Relaxed structures from a DFT study of the 180° domain wall on (10-10) in wurtzite Al0.741Mg0.130Ti0.130N

They can include metastable forms and reference structures, such as a clean host or a free molecule. Learned potentials proposed many of the starting structures, and made any amorphous part.

The alloy with the wall at one place (Al80Mg14N108Ti14), relaxed in r2SCAN+rVV10:
216
Lattice="9.9665 0 0 0 9.509 0 -0.0111 1.5684 24.7446" pbc="T T T"
N 2.703 2.354 0.912
N 7.747 2.411 0.909
N 7.567 8.528 0.867
N 2.701 8.577 0.932
Al 4.697 8.582 0.935
Al 4.625 2.341 0.959
Al 9.645 2.338 0.963
N 2.781 5.476 1.036
Al 4.639 5.467 0.993
N 7.693 5.481 0.992
Al 9.652 5.476 0.988
Mg 9.667 8.592 0.967
Ti 2.202 0.711 1.81
N 5.038 0.725 1.828
Mg 7.146 0.708 1.771
N 0.253 3.906 1.817
Al 2.146 3.945 1.845
N 5.238 3.875 1.843
Al 7.124 3.879 1.813
Al 7.119 7.08 1.85
N 0.306 0.812 1.909
N 0.285 6.928 1.934
Al 2.141 6.99 1.875
N 5.213 7.03 1.88
N 2.756 3.95 3.599
Al 9.638 3.919 3.636
N 7.706 3.962 3.62
N 2.776 0.606 3.658
Ti 4.684 0.715 3.672
Al 9.617 0.7 3.686
Al 4.613 3.92 3.652
N 2.728 7.044 3.704
Al 4.602 6.975 3.655
N 7.725 7.037 3.678
Al 9.643 7.008 3.686
N 7.685 0.641 3.765
N 9.931 2.315 4.484
Mg 2.053 2.341 4.608
N 5.251 2.337 4.593
Ti 7.365 2.308 4.603
Al 2.154 5.426 4.586
N 0.234 5.451 4.604
N 5.24 5.461 4.577
Al 7.13 5.484 4.581
N 0.228 8.62 4.592
Al 2.127 8.582 4.578
N 5.256 8.559 4.55
Al 7.187 8.568 4.592
N 2.784 5.337 6.334
N 2.828 8.718 6.327
Al 4.591 2.361 6.426
Al 4.622 5.405 6.386
N 7.692 5.431 6.39
Al 9.63 5.449 6.427
Ti 4.678 8.592 6.41
N 7.658 8.616 6.419
Al 9.616 8.595 6.43
N 2.734 2.267 6.525
N 7.597 2.291 6.471
Mg 9.708 2.304 6.487
Al 2.144 0.703 7.316
N 5.243 0.73 7.311
Al 7.172 0.696 7.299
Al 2.153 3.879 7.35
N 5.238 3.883 7.33
Al 7.122 3.895 7.342
N 0.07 7.037 7.322
Mg 2.134 6.99 7.323
N 5.25 6.992 7.34
Al 7.194 7 7.3
N 0.284 0.547 7.373
N 0.278 4.01 7.394
N 7.711 0.719 9.118
Al 9.698 0.703 9.132
N 2.79 3.798 9.113
Al 4.62 3.907 9.132
N 7.702 3.868 9.137
Al 9.649 3.905 9.146
N 7.686 7.03 9.149
Al 9.659 7.005 9.147
N 2.759 0.678 9.169
Ti 4.653 0.708 9.168
Al 4.609 6.987 9.171
N 2.808 7.168 9.187
N 0.27 2.283 9.916
Al 2.136 2.329 10.012
N 5.236 2.287 10.021
Al 7.165 2.326 10.059
Al 7.146 5.414 10.058
N 0.082 5.472 10.105
Mg 2.164 5.474 10.099
N 5.251 5.457 10.052
N 0.198 8.62 10.094
Al 2.139 8.589 10.062
N 5.293 8.607 10.116
Ti 7.24 8.63 10.072
N 2.773 2.201 11.797
N 7.585 2.267 11.843
Al 4.678 2.305 11.888
Mg 9.643 2.312 11.877
Al 4.634 5.434 11.887
Al 9.639 5.442 11.92
N 7.678 5.451 11.883
N 2.749 8.609 11.889
Al 4.648 8.624 11.948
Al 9.702 8.62 11.928
N 7.756 8.681 11.934
N 2.824 5.574 11.995
N 5.265 3.868 12.672
Al 7.144 3.824 12.794
Mg 2.128 3.905 12.822
Al 2.136 7.022 12.8
Ti 7.198 7.014 12.845
N 0.212 7.054 12.825
N 5.273 7.068 12.832
Ti 2.212 10.222 12.822
N 5.178 10.202 12.825
Al 7.103 10.297 12.83
N 0.104 3.973 12.894
N 0.334 10.109 12.873
N 7.772 10.326 14.546
Mg 4.68 3.817 14.612
N 7.781 6.895 14.631
N 2.709 7.12 14.62
N 7.663 3.858 14.656
Al 9.599 3.86 14.65
Al 9.675 7.03 14.663
Al 4.614 7.114 14.659
N 2.733 10.239 14.709
Al 4.65 10.205 14.699
Al 9.622 10.223 14.659
N 2.661 3.838 14.812
N 0.213 2.271 15.55
Al 7.125 2.267 15.515
Al 7.093 5.399 15.518
N 5.16 5.572 15.53
N 5.089 8.637 15.549
Mg 7.194 8.659 15.51
N 5.246 2.166 15.606
Al 2.127 2.278 15.605
Ti 2.241 5.44 15.556
N 0.272 5.459 15.561
N 0.211 8.627 15.552
Al 2.169 8.655 15.568
Al 5.292 2.225 17.446
Al 0.286 2.296 17.439
N 7.236 2.294 17.445
N 7.127 5.337 17.396
Ti 5.222 5.451 17.422
Al 0.328 8.623 17.442
Al 5.26 8.664 17.411
N 2.216 2.255 17.488
Al 0.332 5.418 17.453
N 2.308 5.421 17.509
N 2.243 8.638 17.461
N 7.158 8.732 17.518
N 9.657 3.874 18.201
N 4.679 7.078 18.239
Al 7.802 3.858 18.328
Mg 7.766 7.016 18.345
N 9.836 7.017 18.292
Al 2.795 7.067 18.349
N 9.72 10.195 18.349
Al 2.826 3.796 18.376
N 4.73 3.783 18.356
Al 2.813 10.209 18.355
N 4.714 10.204 18.381
Ti 7.762 10.211 18.375
Mg 0.321 3.827 20.15
N 2.361 3.833 20.16
Al 5.309 3.805 20.189
N 7.233 3.846 20.167
Ti 0.253 7.027 20.183
N 2.246 7.032 20.191
Mg 5.329 7.07 20.194
Al 0.346 10.237 20.201
N 2.235 10.214 20.157
Al 5.266 10.195 20.215
N 7.187 10.206 20.247
N 7.362 7.026 20.306
N 9.67 2.186 21.124
Al 2.832 2.278 21.076
N 4.746 2.261 21.112
Al 7.816 2.279 21.119
N 4.715 5.338 21.125
Al 2.803 5.389 21.068
Al 7.811 5.433 21.056
Al 7.801 8.611 21.084
Al 2.813 8.662 21.1
N 9.716 8.655 21.075
N 9.699 5.503 21.168
N 4.678 8.72 21.166
N 2.223 5.351 22.845
N 2.175 8.716 22.842
Al 0.329 2.245 22.887
Al 5.315 2.238 22.92
N 2.241 2.267 22.901
N 7.197 2.29 22.927
Al 0.353 5.415 22.936
Ti 5.268 5.418 22.92
N 7.226 5.372 22.9
Al 0.324 8.676 22.91
Al 5.3 8.673 22.907
N 7.218 8.672 22.893
Al 2.759 3.841 23.745
N 9.693 10.213 23.7
N 4.72 3.809 23.827
Al 7.84 3.815 23.81
N 9.754 3.838 23.797
N 9.677 7.039 23.796
Mg 2.73 7.052 23.782
Ti 7.691 7.056 23.816
Al 2.785 10.192 23.753
N 4.715 10.204 23.813
Al 7.822 10.23 23.806
N 4.982 7.053 23.858
